Relaxed structures: CoSn4

Films of CoSn4 with (001) faces were cut to different thicknesses. Each has the bulk's composition, and bare surfaces. The in-plane lattice was held at the bulk's, and all atoms relaxed.

CoSn4 (I41/acd), relaxed in r2SCAN:
{"group": "I4_1/acd", "origin": 2, "cell": {"a": 6.157, "c": 23.731}, "sites": [["Co", "8b", 0, 0.25, 0.125], ["Sn", "32g", 0.206, 0.0418, 0.3118]]}

CoSn4 (I41/acd), relaxed in r2SCAN+rVV10:
{"group": "I4_1/acd", "origin": 2, "cell": {"a": 6.123, "c": 23.502}, "sites": [["Co", "8b", 0, 0.25, 0.125], ["Sn", "32g", 0.1988, 0.0489, 0.3118]]}

The (001) surface of CoSn4 (I41/acd), 5.8 Å film, relaxed in r2SCAN:
10
Lattice="6.1569 0 0 0 6.1569 0 0 0 15.8646" pbc="T T F"
Sn 5.063 1.094 6.558
Sn 1.984 1.984 6.558
Sn 4.173 4.173 6.558
Sn 1.094 5.063 6.558
Co 3.078 0 7.932
Co 0 3.078 7.932
Sn 1.094 1.094 9.306
Sn 4.173 1.984 9.306
Sn 1.984 4.173 9.306
Sn 5.063 5.063 9.306

The (001) surface of CoSn4 (I41/acd), 5.8 Å film, relaxed in PBEsol:
10
Lattice="6.1381 0 0 0 6.1381 0 0 0 15.8646" pbc="T T F"
Sn 5.062 1.076 6.571
Sn 1.993 1.993 6.571
Sn 4.145 4.145 6.571
Sn 1.076 5.062 6.571
Co 3.069 0 7.932
Co 0 3.069 7.932
Sn 1.076 1.076 9.293
Sn 4.145 1.993 9.293
Sn 1.993 4.145 9.293
Sn 5.062 5.062 9.293

The (001) surface of CoSn4 (I41/acd), 5.8 Å film, relaxed in r2SCAN+rVV10:
10
Lattice="6.1229 0 0 0 6.1229 0 0 0 15.8646" pbc="T T F"
Sn 5.026 1.097 6.55
Sn 1.964 1.964 6.55
Sn 4.159 4.159 6.55
Sn 1.097 5.026 6.55
Co 3.061 0 7.932
Co 0 3.061 7.932
Sn 1.097 1.097 9.314
Sn 4.159 1.964 9.314
Sn 1.964 4.159 9.314
Sn 5.026 5.026 9.314

The (001) surface of CoSn4 (I41/acd), 11.5 Å film, relaxed in r2SCAN:
20
Lattice="6.1569 0 0 0 6.1569 0 0 0 21.6168" pbc="T T F"
Sn 4.699 1.468 6.358
Sn 1.621 1.611 6.358
Sn 4.536 4.546 6.358
Sn 1.458 4.689 6.358
Co 3.078 0 8.02
Co 0 3.078 8.02
Sn 1.175 1.196 9.34
Sn 4.253 1.882 9.34
Sn 1.904 4.275 9.34
Sn 4.982 4.961 9.34
Sn 4.253 1.196 12.277
Sn 1.175 1.882 12.277
Sn 4.982 4.275 12.277
Sn 1.904 4.961 12.277
Co 0 0 13.597
Co 3.078 3.078 13.597
Sn 1.621 1.468 15.258
Sn 4.699 1.611 15.258
Sn 1.458 4.546 15.258
Sn 4.536 4.689 15.258

The (001) surface of CoSn4 (I41/acd), 11.5 Å film, relaxed in PBEsol:
20
Lattice="6.1381 0 0 0 6.1381 0 0 0 21.6168" pbc="T T F"
Sn 4.99 1.152 6.565
Sn 1.921 1.917 6.565
Sn 4.217 4.221 6.565
Sn 1.148 4.986 6.565
Co 3.069 0 8.039
Co 0 3.069 8.039
Sn 1.084 1.089 9.363
Sn 4.153 1.98 9.363
Sn 1.985 4.158 9.363
Sn 5.054 5.049 9.363
Sn 4.153 1.089 12.254
Sn 1.084 1.98 12.254
Sn 5.054 4.158 12.254
Sn 1.985 5.049 12.254
Co 0 0 13.578
Co 3.069 3.069 13.578
Sn 1.921 1.152 15.052
Sn 4.99 1.917 15.052
Sn 1.148 4.221 15.052
Sn 4.217 4.986 15.052

The (001) surface of CoSn4 (I41/acd), 11.5 Å film, relaxed in r2SCAN+rVV10:
20
Lattice="6.1229 0 0 0 6.1229 0 0 0 21.6168" pbc="T T F"
Sn 4.693 1.439 6.388
Sn 1.631 1.623 6.388
Sn 4.491 4.5 6.388
Sn 1.43 4.684 6.388
Co 3.061 0 8.037
Co 0 3.061 8.037
Sn 1.144 1.165 9.354
Sn 4.206 1.896 9.354
Sn 1.917 4.227 9.354
Sn 4.978 4.958 9.354
Sn 4.206 1.165 12.263
Sn 1.144 1.896 12.263
Sn 4.978 4.227 12.263
Sn 1.917 4.958 12.263
Co 0 0 13.58
Co 3.061 3.061 13.58
Sn 1.631 1.439 15.229
Sn 4.693 1.623 15.229
Sn 1.43 4.5 15.229
Sn 4.491 4.684 15.229

The (001) surface of CoSn4 (I41/acd), 17.3 Å film, relaxed in r2SCAN:
30
Lattice="6.1569 0 0 0 6.1569 0 0 0 27.369" pbc="T T F"
Sn 4.7 1.463 6.302
Sn 1.622 1.615 6.302
Sn 4.535 4.542 6.302
Sn 1.456 4.694 6.302
Co 3.078 0 7.979
Co 0 3.078 7.979
Sn 1.174 1.185 9.294
Sn 4.252 1.894 9.294
Sn 1.905 4.263 9.294
Sn 4.983 4.972 9.294
Sn 4.293 1.242 12.224
Sn 1.214 1.837 12.224
Sn 4.943 4.32 12.224
Sn 1.864 4.915 12.224
Co 0 0 13.684
Co 3.078 3.078 13.684
Sn 1.837 1.214 15.145
Sn 4.915 1.864 15.145
Sn 1.242 4.293 15.145
Sn 4.32 4.943 15.145
Sn 1.185 1.174 18.075
Sn 4.263 1.905 18.075
Sn 1.894 4.252 18.075
Sn 4.972 4.983 18.075
Co 3.078 0 19.39
Co 0 3.078 19.39
Sn 4.694 1.456 21.067
Sn 1.615 1.622 21.067
Sn 4.542 4.535 21.067
Sn 1.463 4.7 21.067

The (001) surface of CoSn4 (I41/acd), 17.3 Å film, relaxed in PBEsol:
30
Lattice="6.1381 0 0 0 6.1381 0 0 0 27.369" pbc="T T F"
Sn 4.959 1.189 6.577
Sn 1.89 1.88 6.577
Sn 4.248 4.258 6.577
Sn 1.179 4.949 6.577
Co 3.069 0 8.078
Co 0 3.069 8.078
Sn 1.088 1.09 9.405
Sn 4.157 1.979 9.405
Sn 1.981 4.159 9.405
Sn 5.05 5.048 9.405
Sn 4.182 1.12 12.276
Sn 1.113 1.949 12.276
Sn 5.025 4.189 12.276
Sn 1.956 5.018 12.276
Co 0 0 13.684
Co 3.069 3.069 13.684
Sn 1.949 1.113 15.093
Sn 5.018 1.956 15.093
Sn 1.12 4.182 15.093
Sn 4.189 5.025 15.093
Sn 1.09 1.088 17.964
Sn 4.159 1.981 17.964
Sn 1.979 4.157 17.964
Sn 5.048 5.05 17.964
Co 3.069 0 19.291
Co 0 3.069 19.291
Sn 4.949 1.179 20.792
Sn 1.88 1.89 20.792
Sn 4.258 4.248 20.792
Sn 1.189 4.959 20.792

The (001) surface of CoSn4 (I41/acd), 17.3 Å film, relaxed in r2SCAN+rVV10:
30
Lattice="6.1229 0 0 0 6.1229 0 0 0 27.369" pbc="T T F"
Sn 4.685 1.444 6.363
Sn 1.624 1.618 6.363
Sn 4.499 4.505 6.363
Sn 1.437 4.679 6.363
Co 3.061 0 8.024
Co 0 3.061 8.024
Sn 1.153 1.166 9.346
Sn 4.215 1.896 9.346
Sn 1.908 4.227 9.346
Sn 4.969 4.957 9.346
Sn 4.219 1.182 12.247
Sn 1.157 1.88 12.247
Sn 4.966 4.243 12.247
Sn 1.904 4.941 12.247
Co 0 0 13.684
Co 3.061 3.061 13.684
Sn 1.88 1.157 15.122
Sn 4.941 1.904 15.122
Sn 1.182 4.219 15.122
Sn 4.243 4.966 15.122
Sn 1.166 1.153 18.023
Sn 4.227 1.908 18.023
Sn 1.896 4.215 18.023
Sn 4.957 4.969 18.023
Co 3.061 0 19.345
Co 0 3.061 19.345
Sn 4.679 1.437 21.006
Sn 1.618 1.624 21.006
Sn 4.505 4.499 21.006
Sn 1.444 4.685 21.006
